Relaxed structures from a DFT study of a regular Zn-O bond near the interface of amorphous HfO2 on amorphous InGa3Zn2O8

They can include metastable forms and reference structures, such as a clean host or a free molecule. Learned potentials proposed many of the starting structures, and made any amorphous part.

A reaction's end (Ga30H2Hf40In10O160Zn20), relaxed in r2SCAN:
262
Lattice="11 0 0 0 11 0 0 0 25.96" pbc="T T T"
O 6.241 8.482 0.045
Ga 0.935 4.888 0.093
H 4.431 2.594 0.156
O 0.783 1.39 0.429
H 3.757 2.564 0.519
Ga 1.797 9.389 0.539
O 4.516 5.74 0.72
O 4.226 10.852 0.732
O 10.278 5.847 0.893
O 0.428 8.146 0.858
O 3.363 8.379 0.934
In 9.869 2.49 1.075
O 7.712 10.048 1.322
Zn 7.488 0.948 1.615
Zn 4.853 1.461 1.627
O 7.176 5.79 1.624
O 1.807 5.463 1.654
Zn 7.05 7.913 1.74
In 9.795 9.771 1.801
Zn 5.685 4.546 1.995
O 1.068 10.346 1.985
O 6.34 2.575 2.09
Ga 4.435 9.636 2.147
Ga 1.394 1.231 2.231
Ga 0.476 6.734 2.222
O 8.944 7.756 2.316
O 9.458 0.862 2.442
In 3.43 6.683 2.448
O 3.13 1.874 2.507
O 0.626 3.001 2.465
Ga 8.864 5.592 2.484
O 8.942 3.705 2.552
Zn 2.601 3.748 2.796
O 5.22 7.983 2.845
O 5.626 0.011 3.032
O 1.664 7.759 3.168
O 4.223 4.822 3.368
O 10.542 5.791 3.534
Zn 7.593 2.867 3.636
O 3.308 9.941 3.6
Ga 1.423 9.543 3.768
Ga 0.12 4.075 3.915
Zn 3.868 0.732 4.037
O 10.28 9.577 3.963
O 1.152 0.665 4.16
O 8.117 5.998 4.25
Ga 6.714 10.618 4.435
In 10.064 0.747 4.507
In 9.011 7.898 4.473
O 1.855 4.3 4.619
Ga 5.406 7.831 4.713
O 7.056 8.852 4.672
O 7.996 0.927 4.913
O 3.476 6.873 4.873
O 10.205 2.941 5.047
O 6.581 3.501 5.098
Ga 3.456 5.029 5.181
O 3.603 1.907 5.446
Ga 7.186 5.143 5.54
O 1.541 9.215 5.629
O 5.883 6.399 5.731
O 5.838 0.189 5.967
In 1.804 1.167 6.131
Ga 2.741 7.977 6.145
Zn 5.035 2.877 6.2
O 9.669 7.859 6.449
O 4.554 8.641 6.364
O 10.758 0.266 6.581
Zn 10.961 9.249 6.735
Ga 7.419 1.063 6.752
Ga 10.389 3.381 6.816
O 4.073 4.515 6.858
Ga 4.721 10.331 7.127
O 7.918 5.14 7.261
O 10.511 5.126 7.3
O 0.964 2.603 7.381
Zn 5.634 7.184 7.429
O 2.992 10.909 7.417
O 6.285 2.274 7.579
O 9.038 2.276 7.558
Ga 9.087 6.574 7.628
O 2.039 7.37 7.734
O 8.276 10.717 7.786
Ga 9.878 0.612 8.218
Zn 0.909 5.842 8.298
O 7.381 7.598 8.257
O 5.754 10.359 8.628
In 7.662 3.567 8.673
O 0.382 9.762 8.679
Ga 4.191 4.629 8.802
O 4.539 6.609 8.911
Ga 7.427 9.379 8.87
Ga 2.181 10.266 8.943
Zn 1.756 2.636 9.048
Zn 5.448 1.484 9.185
O 3.754 2.829 9.153
O 10.183 6.871 9.213
Ga 2.841 7.337 9.477
O 6.002 4.581 9.611
O 2.354 5.416 9.619
O 3.453 9.12 9.621
O 1.94 0.735 9.976
O 9.892 0.98 10.042
Ga 10.701 8.653 10.035
O 7.162 2.007 10.084
O 8.933 9.3 10.139
In 6.322 6.609 10.207
O 8.858 4.132 10.431
O 6.422 8.804 10.505
O 1.319 7.797 10.616
Ga 9.549 5.842 10.684
Ga 4.86 9.853 10.696
O 4.83 0.676 10.799
O 1.13 3.101 10.787
Ga 8.294 0.903 11.023
Zn 0.477 0.432 11.146
In 3.301 1.966 11.219
O 8.146 6.829 11.205
Ga 1.841 4.762 11.445
Zn 7.191 3.45 11.523
O 3.553 3.996 11.695
O 10.97 5.296 11.694
Ga 7.953 8.776 11.709
O 5.062 6.673 11.875
O 0.082 9.588 11.868
In 10.244 3.135 12.028
O 7.699 10.652 12.226
O 4.526 9.354 12.415
O 8.32 2.092 12.499
Ga 4.726 5.05 12.541
Ga 1.134 8.023 12.506
O 10.942 1.278 12.812
O 2.118 6.306 12.831
O 2.775 0.906 12.925
O 6.261 4.148 12.965
Zn 5.696 8.034 13.204
O 1.29 3.708 13.326
O 10.586 7.384 13.408
O 7.6 8.215 13.406
Zn 10.366 10.397 13.473
Zn 3.451 10.207 13.641
O 9.711 4.189 13.825
Hf 0.26 5.505 13.881
Hf 7.408 0.801 14.088
Hf 1.525 1.912 14.101
O 2.098 8.61 14.069
O 4.329 5.235 14.393
Zn 8.918 7.392 14.552
O 5.715 2.035 14.697
Hf 3.189 6.917 14.717
O 8.929 10.674 14.737
Hf 5.811 4.031 15.033
O 4.929 7.935 14.983
O 0.571 10.86 15.045
O 6.122 10.615 15.246
O 8.436 2.131 15.341
O 1.683 5.653 15.373
O 2.986 2.392 15.492
O 3.313 10.552 15.535
O 7.404 5.059 15.591
O 10.106 5.934 15.629
O 0.311 2.291 15.713
Hf 9.203 4.043 15.841
Hf 9.941 0.866 16.095
Hf 4.604 0.981 16.101
O 7.963 7.847 16.182
Hf 1.568 9.479 16.157
Hf 6.19 8.87 16.414
O 2.702 7.679 16.601
O 0.004 8.118 16.689
O 5.443 4.006 17.016
Hf 1.84 3.017 17.136
O 0.001 4.148 17.103
Hf 0.72 6.226 17.085
O 10.183 10.399 17.474
O 5.977 1.24 17.567
O 5.511 7.218 17.561
O 8.485 4.305 17.743
Hf 9.164 8.516 17.735
Hf 6.906 5.665 17.783
O 3.532 1.905 17.871
O 9.543 1.863 17.864
O 7.534 9.741 17.853
O 4.966 9.753 17.887
O 2.177 10.089 17.901
O 2.228 4.846 18.006
Hf 3.712 8.113 18.423
O 1.083 1.773 18.516
O 8.277 6.883 18.703
Hf 5.314 2.878 18.76
Hf 10.095 3.681 18.93
O 10.794 5.804 18.926
O 1.691 7.548 18.989
Hf 10.114 0.44 19.227
Hf 6.45 10.983 19.177
Hf 2.731 0.518 19.295
O 6.165 4.787 19.422
O 10.173 8.492 19.534
O 3.871 6.468 19.632
O 6.962 2.137 19.738
Hf 1.819 5.648 19.912
O 4.682 0.962 19.961
O 3.307 9.454 20.083
O 8.392 10.846 20.083
O 0.816 10.836 20.186
O 0.797 3.905 20.305
O 8.935 4.579 20.319
O 9.931 2.098 20.421
O 4.235 3.478 20.388
Hf 9.496 6.568 20.466
Hf 1.008 8.817 20.498
O 6.162 9.795 20.881
O 2.439 1.604 21.106
Hf 4.779 5.371 21.148
Hf 7.588 3.336 21.228
O 0.441 6.846 21.272
O 8.085 7.761 21.324
Hf 0.63 2.266 21.493
O 2.698 5.668 21.729
Hf 8.1 9.706 21.789
Hf 4.414 9.101 21.866
O 10.272 9.527 21.924
Hf 4.28 2.042 21.973
O 6.669 4.98 21.988
O 5.309 7.237 21.976
O 2.31 8.52 22.144
O 4.319 0.006 22.545
O 6.289 2.168 22.454
O 9.171 5.835 22.54
O 8.762 2.858 22.818
O 4.259 4.011 22.816
Hf 7.247 6.769 22.958
O 0.598 3.475 23.068
Hf 1.669 6.842 23.059
O 0.467 0.961 23.227
O 7.106 8.826 23.442
O 8.661 10.826 23.477
Hf 9.807 4.359 23.739
Hf 10.659 10.197 23.728
O 3.267 1.761 24.01
O 0.359 8.266 23.976
O 4.283 8.971 24.035
Hf 7.246 2.284 24.343
O 5.799 6.075 24.436
O 3.129 6.416 24.38
O 0.327 5.841 24.462
Hf 3.996 10.912 24.589
Hf 1.363 2.176 24.661
Hf 4.217 4.545 24.691
O 6.107 0.424 24.792
O 8.368 6.851 24.791
O 8.266 4.017 24.979
O 1.959 10.363 24.964
O 5.756 3.34 25.147
Hf 7.497 9.989 25.139
O 2.378 3.893 25.353
Hf 10.175 7.385 25.36
Hf 4.62 7.5 25.377
O 10.788 3.499 25.466
O 9.592 9.471 25.48
Zn 7.237 5.443 25.705
O 8.37 1.389 25.836

A reaction's end (Ga30H2Hf40In10O160Zn20), relaxed in r2SCAN:
262
Lattice="11 0 0 0 11 0 0 0 25.96" pbc="T T T"
O 6.212 8.494 0.029
H 6.158 2.982 0.057
Ga 0.856 4.868 0.139
O 0.685 1.375 0.429
Ga 1.76 9.424 0.541
O 4.244 0.038 0.705
O 4.449 5.913 0.743
H 4.274 3.515 0.836
O 10.268 5.859 0.886
O 0.376 8.183 0.871
O 3.378 8.509 0.898
In 9.768 2.444 1.067
Zn 4.556 1.889 1.25
O 7.721 9.961 1.339
O 7.125 5.761 1.592
Zn 7.32 0.837 1.688
O 1.787 5.511 1.652
Zn 7.009 7.9 1.739
In 9.784 9.765 1.842
O 6.319 2.56 1.918
Zn 5.535 4.603 1.95
O 1.028 10.375 1.984
Ga 4.455 9.766 2.106
Ga 1.323 1.273 2.235
Ga 0.448 6.761 2.237
O 8.917 7.713 2.326
O 0.56 3.042 2.426
O 9.388 0.848 2.462
O 3.046 1.928 2.476
O 8.892 3.729 2.508
Ga 8.823 5.613 2.489
In 3.4 6.793 2.462
Zn 2.572 3.824 2.732
O 5.201 8.053 2.846
O 5.708 0.045 3.011
O 1.64 7.821 3.153
O 4.185 4.895 3.37
Zn 7.452 2.958 3.497
O 10.517 5.806 3.536
O 3.314 10.044 3.549
Ga 1.444 9.611 3.764
Zn 3.97 0.855 3.903
Ga 0.106 4.087 3.91
O 10.254 9.573 3.979
O 1.104 0.687 4.147
O 8.082 5.994 4.25
In 10.025 0.767 4.518
In 8.997 7.888 4.485
Ga 6.707 10.596 4.468
O 1.839 4.318 4.595
Ga 5.392 7.834 4.71
O 7.047 8.831 4.713
O 3.444 6.905 4.869
O 7.991 0.879 4.967
O 10.193 2.956 5.042
O 6.543 3.494 5.05
Ga 3.436 5.051 5.169
O 3.611 1.914 5.394
Ga 7.153 5.128 5.532
O 1.556 9.263 5.624
O 5.843 6.383 5.721
O 5.816 0.19 5.982
In 1.825 1.167 6.093
Zn 5.017 2.874 6.197
Ga 2.729 8.002 6.152
O 4.546 8.642 6.375
O 9.68 7.85 6.452
O 10.758 0.277 6.585
Zn 10.951 9.268 6.711
Ga 7.405 1.049 6.767
Ga 10.398 3.373 6.812
O 4.05 4.516 6.847
Ga 4.709 10.331 7.139
O 7.902 5.137 7.245
O 10.5 5.117 7.312
O 0.991 2.612 7.351
Zn 5.635 7.184 7.42
O 2.991 10.932 7.422
O 6.284 2.286 7.572
O 9.049 2.281 7.574
Ga 9.084 6.564 7.623
O 2.025 7.379 7.732
O 8.27 10.719 7.812
Ga 9.879 0.613 8.222
Zn 0.905 5.844 8.293
O 7.38 7.593 8.254
O 5.748 10.357 8.64
In 7.667 3.569 8.671
O 0.375 9.761 8.676
Ga 4.186 4.633 8.789
O 4.536 6.613 8.906
Ga 7.426 9.373 8.876
Ga 2.171 10.273 8.935
Zn 1.753 2.629 9.032
O 3.753 2.832 9.148
Zn 5.442 1.499 9.184
O 10.179 6.866 9.214
Ga 2.839 7.342 9.469
O 6 4.582 9.602
O 2.354 5.42 9.611
O 3.444 9.126 9.614
O 1.933 0.737 9.976
O 9.89 0.979 10.049
Ga 10.702 8.645 10.028
O 7.158 2.011 10.085
O 8.936 9.292 10.147
In 6.317 6.605 10.205
O 8.858 4.13 10.436
O 6.421 8.797 10.506
O 1.318 7.791 10.615
Ga 9.55 5.84 10.687
Ga 4.86 9.857 10.683
O 4.826 0.681 10.796
O 1.135 3.104 10.778
Ga 8.288 0.901 11.021
Zn 0.472 0.421 11.144
In 3.293 1.967 11.214
O 8.142 6.821 11.209
Ga 1.846 4.766 11.432
Zn 7.197 3.448 11.528
O 3.555 3.996 11.695
O 10.975 5.294 11.694
Ga 7.953 8.771 11.709
O 5.067 6.664 11.883
O 0.09 9.582 11.873
In 10.249 3.129 12.02
O 7.69 10.65 12.224
O 4.525 9.35 12.404
O 8.325 2.086 12.501
Ga 4.731 5.04 12.547
Ga 1.142 8.019 12.505
O 10.95 1.275 12.813
O 2.124 6.302 12.831
O 2.784 0.904 12.927
O 6.267 4.14 12.976
Zn 5.697 8.036 13.198
O 1.298 3.704 13.324
O 10.596 7.379 13.413
O 7.602 8.215 13.406
Zn 10.382 10.39 13.476
Zn 3.452 10.201 13.635
O 9.72 4.183 13.823
Hf 0.272 5.497 13.88
Hf 7.417 0.79 14.086
Hf 1.528 1.909 14.094
O 2.108 8.601 14.072
O 4.337 5.224 14.403
Zn 8.932 7.397 14.541
O 5.725 2.029 14.702
Hf 3.201 6.911 14.717
O 8.94 10.665 14.732
Hf 5.821 4.024 15.042
O 4.944 7.923 14.985
O 0.587 10.851 15.049
O 8.446 2.122 15.339
O 6.134 10.602 15.254
O 1.699 5.644 15.374
O 2.993 2.379 15.492
O 3.331 10.534 15.537
O 7.415 5.044 15.608
O 10.122 5.922 15.632
O 0.315 2.287 15.709
Hf 9.221 4.03 15.837
Hf 9.951 0.855 16.093
Hf 4.609 0.973 16.093
O 7.989 7.856 16.172
Hf 1.583 9.473 16.166
Hf 6.205 8.851 16.414
O 2.726 7.669 16.61
O 0.024 8.104 16.7
O 5.457 3.993 17.039
Hf 1.851 3.006 17.131
O 0.022 4.138 17.104
Hf 0.734 6.215 17.085
O 10.192 10.38 17.467
O 5.966 1.211 17.569
O 5.533 7.179 17.564
O 8.51 4.285 17.744
Hf 9.176 8.503 17.735
Hf 6.92 5.618 17.806
O 9.556 1.841 17.858
O 3.535 1.907 17.878
O 4.984 9.704 17.909
O 7.543 9.723 17.862
O 2.177 10.102 17.904
O 2.249 4.832 18.017
Hf 3.747 8.072 18.429
O 1.094 1.764 18.512
O 8.294 6.868 18.7
Hf 5.307 2.846 18.774
Hf 10.122 3.66 18.925
O 10.816 5.799 18.929
O 1.723 7.528 18.992
Hf 10.123 0.411 19.228
Hf 6.452 10.963 19.183
Hf 2.729 0.519 19.306
O 6.24 4.712 19.465
O 10.193 8.493 19.547
O 6.975 2.105 19.705
O 3.903 6.442 19.679
Hf 1.827 5.626 19.917
O 4.679 0.951 19.952
O 3.301 9.437 20.082
O 8.397 10.826 20.087
O 0.822 10.818 20.211
O 0.806 3.897 20.312
O 8.965 4.575 20.312
O 9.968 2.075 20.383
O 4.291 3.475 20.462
Hf 9.504 6.575 20.466
Hf 1.046 8.792 20.487
O 6.158 9.797 20.913
O 2.444 1.628 21.118
Hf 7.543 3.388 21.144
Hf 4.749 5.37 21.247
O 0.456 6.836 21.275
O 8.074 7.76 21.323
Hf 0.623 2.26 21.506
O 2.691 5.609 21.754
Hf 8.093 9.717 21.811
Hf 4.394 9.108 21.873
Hf 4.271 2.058 22.029
O 6.654 4.986 22.015
O 5.302 7.243 22.048
O 10.223 9.534 21.989
O 2.319 8.477 22.136
O 6.311 2.144 22.394
O 4.262 0.021 22.535
O 9.171 5.839 22.52
O 8.826 2.85 22.678
O 4.282 3.984 22.959
Hf 7.261 6.755 22.972
O 0.597 3.48 23.077
Hf 1.677 6.805 23.079
O 0.443 0.976 23.233
O 8.577 0 23.471
O 7.201 8.801 23.482
Hf 9.805 4.351 23.71
Hf 10.689 10.196 23.763
O 0.407 8.265 23.993
O 4.237 8.975 24.014
O 3.259 1.772 24.081
Hf 7.476 2.014 24.121
O 3.139 6.336 24.381
O 0.307 5.828 24.455
O 5.815 5.992 24.507
Hf 3.991 10.909 24.59
O 6.095 0.335 24.674
Hf 1.329 2.168 24.69
O 8.396 6.758 24.791
O 8.226 3.869 24.871
Hf 4.181 4.467 24.87
O 1.894 10.391 24.95
O 5.84 3.069 25.095
Hf 7.487 9.976 25.177
Hf 10.183 7.381 25.346
Hf 4.62 7.483 25.342
O 2.296 3.889 25.377
O 9.571 9.457 25.404
O 10.717 3.487 25.468
Zn 7.321 5.353 25.694
O 8.296 1.266 25.865

A reaction's end (Ga30H2Hf40In10O160Zn20), relaxed in HSE06:
262
Lattice="11 0 0 0 11 0 0 0 25.96" pbc="T T T"
O 6.24 8.477 0.048
H 4.405 2.571 0.144
Ga 0.934 4.898 0.075
O 0.784 1.408 0.438
H 3.733 2.53 0.511
Ga 1.788 9.394 0.548
O 4.509 5.755 0.716
O 4.239 10.847 0.734
O 10.27 5.866 0.885
O 0.413 8.16 0.862
O 3.355 8.385 0.931
In 9.883 2.502 1.085
O 7.72 10.068 1.298
Zn 7.506 0.968 1.58
Zn 4.846 1.46 1.638
O 1.798 5.47 1.635
O 7.176 5.789 1.633
Zn 7.038 7.909 1.746
In 9.78 9.776 1.807
Zn 5.674 4.55 1.986
O 1.053 10.351 1.99
O 6.339 2.57 2.093
Ga 1.385 1.231 2.239
Ga 0.471 6.733 2.211
Ga 4.42 9.641 2.153
O 8.928 7.771 2.333
O 9.463 0.868 2.444
In 3.42 6.687 2.433
O 3.12 1.877 2.51
O 0.622 2.998 2.478
Ga 8.861 5.599 2.498
O 8.943 3.713 2.551
Zn 2.588 3.753 2.796
O 5.198 7.989 2.848
O 5.605 0.008 3.045
O 1.664 7.755 3.15
O 4.203 4.84 3.357
O 10.544 5.785 3.518
Zn 7.586 2.878 3.633
O 3.284 9.946 3.592
Ga 1.411 9.534 3.762
Ga 0.115 4.075 3.918
Zn 3.844 0.735 4.037
O 10.263 9.583 3.957
O 1.14 0.669 4.174
O 8.134 6.006 4.268
Ga 6.701 10.626 4.437
In 10.059 0.747 4.506
In 8.988 7.918 4.479
O 1.849 4.308 4.617
Ga 5.39 7.835 4.712
O 7.038 8.86 4.659
O 7.994 0.917 4.922
O 3.471 6.881 4.879
O 10.211 2.941 5.054
O 6.575 3.522 5.091
Ga 3.442 5.044 5.172
O 3.596 1.883 5.471
Ga 7.184 5.156 5.547
O 1.52 9.195 5.616
O 5.885 6.413 5.728
O 5.835 0.189 5.972
In 1.791 1.168 6.137
Ga 2.735 7.986 6.143
Zn 5.03 2.883 6.197
O 9.654 7.864 6.445
O 4.544 8.65 6.356
O 10.742 0.268 6.586
Zn 10.955 9.253 6.741
Ga 7.405 1.06 6.753
Ga 10.389 3.384 6.82
O 4.065 4.523 6.844
Ga 4.71 10.335 7.125
O 7.922 5.144 7.264
O 10.512 5.126 7.299
O 0.949 2.585 7.392
Zn 5.631 7.196 7.427
O 2.976 10.894 7.41
O 6.29 2.279 7.578
O 9.032 2.295 7.566
Ga 9.087 6.575 7.625
O 2.047 7.371 7.73
O 8.262 10.731 7.794
Ga 9.856 0.637 8.208
Zn 0.903 5.862 8.295
O 7.375 7.605 8.253
O 5.747 10.355 8.619
In 7.654 3.576 8.679
O 0.396 9.746 8.684
Ga 4.193 4.641 8.788
O 4.533 6.619 8.912
Ga 7.423 9.379 8.866
Ga 2.18 10.271 8.948
Zn 1.765 2.637 9.052
Zn 5.454 1.498 9.191
O 3.754 2.847 9.158
O 10.175 6.865 9.214
Ga 2.837 7.342 9.472
O 6 4.606 9.579
O 2.354 5.421 9.615
O 3.441 9.124 9.634
O 1.944 0.74 9.98
O 9.881 0.969 10.032
Ga 10.703 8.651 10.033
O 7.157 2.03 10.099
O 8.932 9.292 10.132
In 6.314 6.615 10.206
O 8.854 4.135 10.434
O 6.419 8.809 10.496
O 1.315 7.787 10.616
Ga 9.543 5.839 10.687
Ga 4.856 9.854 10.694
O 4.814 0.675 10.784
O 1.12 3.111 10.788
Ga 8.294 0.924 11.023
Zn 0.464 0.431 11.132
In 3.303 1.967 11.217
O 8.137 6.831 11.184
Ga 1.839 4.767 11.432
Zn 7.233 3.467 11.555
O 3.539 3.989 11.705
O 10.965 5.296 11.698
Ga 7.948 8.789 11.69
O 5.08 6.651 11.882
O 0.085 9.581 11.859
In 10.271 3.137 12.052
O 7.697 10.67 12.217
O 4.536 9.353 12.409
O 8.355 2.096 12.502
Ga 4.721 5.035 12.545
Ga 1.133 8.014 12.502
O 10.974 1.278 12.813
O 2.115 6.299 12.828
O 2.803 0.923 12.928
O 6.242 4.122 12.979
Zn 5.704 8.032 13.199
O 1.283 3.703 13.338
O 10.595 7.381 13.411
O 7.609 8.224 13.379
Zn 10.396 10.405 13.473
Zn 3.452 10.205 13.63
O 9.716 4.19 13.831
Hf 0.267 5.503 13.882
Hf 7.423 0.797 14.094
Hf 1.549 1.911 14.107
O 2.105 8.602 14.059
O 4.326 5.232 14.393
Zn 8.926 7.42 14.537
O 5.736 2.03 14.72
Hf 3.194 6.917 14.715
O 8.945 10.681 14.73
Hf 5.793 4.023 15.048
O 4.938 7.924 14.979
O 0.576 10.84 15.053
O 8.466 2.127 15.342
O 6.136 10.612 15.251
O 1.686 5.666 15.37
O 3.011 2.399 15.497
O 3.316 10.555 15.527
O 7.389 5.046 15.605
O 10.112 5.927 15.629
O 0.359 2.257 15.734
Hf 9.192 4.053 15.84
Hf 9.957 0.86 16.098
Hf 4.614 0.968 16.108
O 7.982 7.869 16.169
Hf 1.586 9.465 16.159
Hf 6.195 8.858 16.418
O 2.72 7.681 16.598
O 0.016 8.11 16.701
O 5.446 4.002 17.037
Hf 1.849 3.001 17.142
O 10.999 4.133 17.094
Hf 0.712 6.208 17.082
O 10.162 10.392 17.479
O 5.978 1.228 17.578
O 5.527 7.206 17.564
O 8.49 4.296 17.745
Hf 9.165 8.507 17.738
Hf 6.901 5.638 17.803
O 3.536 1.891 17.871
O 9.562 1.856 17.866
O 4.967 9.737 17.881
O 7.525 9.716 17.866
O 2.185 10.079 17.9
O 2.215 4.84 18
Hf 3.718 8.099 18.426
O 1.096 1.761 18.525
O 8.282 6.869 18.697
Hf 5.313 2.856 18.773
Hf 10.104 3.672 18.93
O 10.8 5.79 18.93
O 1.701 7.537 18.993
Hf 10.121 0.436 19.229
Hf 6.45 10.968 19.18
Hf 2.73 0.507 19.297
O 6.181 4.752 19.444
O 10.176 8.472 19.536
O 3.872 6.441 19.623
O 6.957 2.119 19.753
Hf 1.819 5.64 19.91
O 4.679 0.954 19.96
O 3.319 9.439 20.081
O 8.397 10.834 20.078
O 0.823 10.819 20.177
O 0.801 3.896 20.305
O 8.942 4.565 20.321
O 9.951 2.086 20.419
O 4.239 3.469 20.398
Hf 9.497 6.559 20.462
Hf 1.007 8.804 20.495
O 6.167 9.793 20.884
O 2.441 1.592 21.109
Hf 7.566 3.349 21.223
Hf 4.767 5.365 21.158
O 0.445 6.84 21.27
O 8.089 7.755 21.323
Hf 0.638 2.263 21.496
O 2.696 5.67 21.728
Hf 8.105 9.698 21.783
Hf 4.419 9.104 21.87
O 10.276 9.524 21.921
Hf 4.277 2.036 21.979
O 6.656 4.989 21.993
O 5.301 7.237 21.97
O 2.312 8.517 22.137
O 6.282 2.185 22.463
O 9.165 5.833 22.535
O 4.328 0.007 22.555
O 8.745 2.868 22.81
O 4.25 4.008 22.819
Hf 7.24 6.773 22.951
O 0.591 3.467 23.072
Hf 1.669 6.848 23.055
O 0.466 0.961 23.235
O 7.091 8.828 23.424
O 8.664 10.803 23.475
Hf 9.8 4.358 23.729
Hf 10.658 10.195 23.723
O 3.256 1.752 24.009
O 0.368 8.272 23.98
O 4.278 8.977 24.036
Hf 7.233 2.308 24.35
O 5.793 6.085 24.438
O 3.126 6.423 24.38
O 0.323 5.847 24.453
Hf 3.996 10.914 24.596
Hf 1.359 2.183 24.664
Hf 4.215 4.558 24.688
O 6.124 0.428 24.8
O 8.367 6.882 24.778
O 8.243 4.051 24.947
O 1.969 10.37 24.983
Hf 7.495 9.972 25.124
O 5.734 3.345 25.166
O 2.378 3.897 25.347
Hf 10.176 7.392 25.356
Hf 4.614 7.508 25.377
O 10.78 3.512 25.468
O 9.594 9.472 25.474
Zn 7.248 5.48 25.707
O 8.39 1.452 25.832
